Relaxed crystal structures

Os (P63/mmc), relaxed in PBE:
{"group": "P6_3/mmc", "cell": {"a": 2.754, "c": 4.346}, "sites": [["Os", "2c", "1/3", "2/3", 0.25]]}

LaOs2 (Fd-3m), relaxed in PBE:
{"group": "Fd-3m", "origin": 2, "cell": {"a": 7.753}, "sites": [["La", "8b", 0.375, 0.375, 0.375], ["Os", "16c", 0, 0, 0]]}

YOs2 (Fd-3m), relaxed in PBE:
{"group": "Fd-3m", "origin": 2, "cell": {"a": 7.579}, "sites": [["Y", "8b", 0.375, 0.375, 0.375], ["Os", "16c", 0, 0, 0]]}

CeOs2 (P63/mmc), relaxed in PBE:
{"group": "P6_3/mmc", "cell": {"a": 5.342, "c": 8.969}, "sites": [["Ce", "4f", "1/3", "2/3", 0.0697], ["Os", "2a", 0, 0, 0], ["Os", "6h", 0.8297, 0.6594, 0.25]]}

ZrOs2 (P63/mmc), relaxed in PBE:
{"group": "P6_3/mmc", "cell": {"a": 5.224, "c": 8.607}, "sites": [["Zr", "4f", "1/3", "2/3", 0.0668], ["Os", "2a", 0, 0, 0], ["Os", "6h", 0.8276, 0.6552, 0.25]]}

YZrOs4 (P-3m1), relaxed in PBE:
{"group": "P-3m1", "cell": {"a": 5.263, "c": 8.765}, "sites": [["Y", "2d", "1/3", "2/3", 0.0638], ["Zr", "2d", "1/3", "2/3", 0.4328], ["Os", "1a", 0, 0, 0], ["Os", "1b", 0, 0, 0.5], ["Os", "6i", 0.8282, 0.6564, 0.2564]]}

LaZrOs4 (P-3m1), relaxed in PBE:
{"group": "P-3m1", "cell": {"a": 5.284, "c": 9.006}, "sites": [["La", "2d", "1/3", "2/3", 0.0603], ["Zr", "2d", "1/3", "2/3", 0.4327], ["Os", "1a", 0, 0, 0], ["Os", "1b", 0, 0, 0.5], ["Os", "6i", 0.8293, 0.6586, 0.2652]]}

CeZrOs4 (P-3m1), relaxed in PBE:
{"group": "P-3m1", "cell": {"a": 5.268, "c": 8.848}, "sites": [["Ce", "2d", "1/3", "2/3", 0.0628], ["Zr", "2d", "1/3", "2/3", 0.4328], ["Os", "1a", 0, 0, 0], ["Os", "1b", 0, 0, 0.5], ["Os", "6i", 0.829, 0.658, 0.2599]]}

CeZrReOs3 (P-3m1), relaxed in PBE:
{"group": "P-3m1", "cell": {"a": 5.375, "c": 8.558}, "sites": [["Ce", "2d", "1/3", "2/3", 0.0602], ["Zr", "2d", "1/3", "2/3", 0.4324], ["Re", "1a", 0, 0, 0], ["Re", "1b", 0, 0, 0.5], ["Os", "6i", 0.8284, 0.6568, 0.2602]]}

LaZrOs4 (P63mc), relaxed in PBE:
{"group": "P6_3mc", "cell": {"a": 5.308, "c": 8.962}, "sites": [["La", "2b", "1/3", "2/3", 0.061], ["Zr", "2b", "1/3", "2/3", 0.426], ["Os", "2a", 0, 0, -0.0001], ["Os", "6c", 0.8296, 0.1704, 0.2507]]}
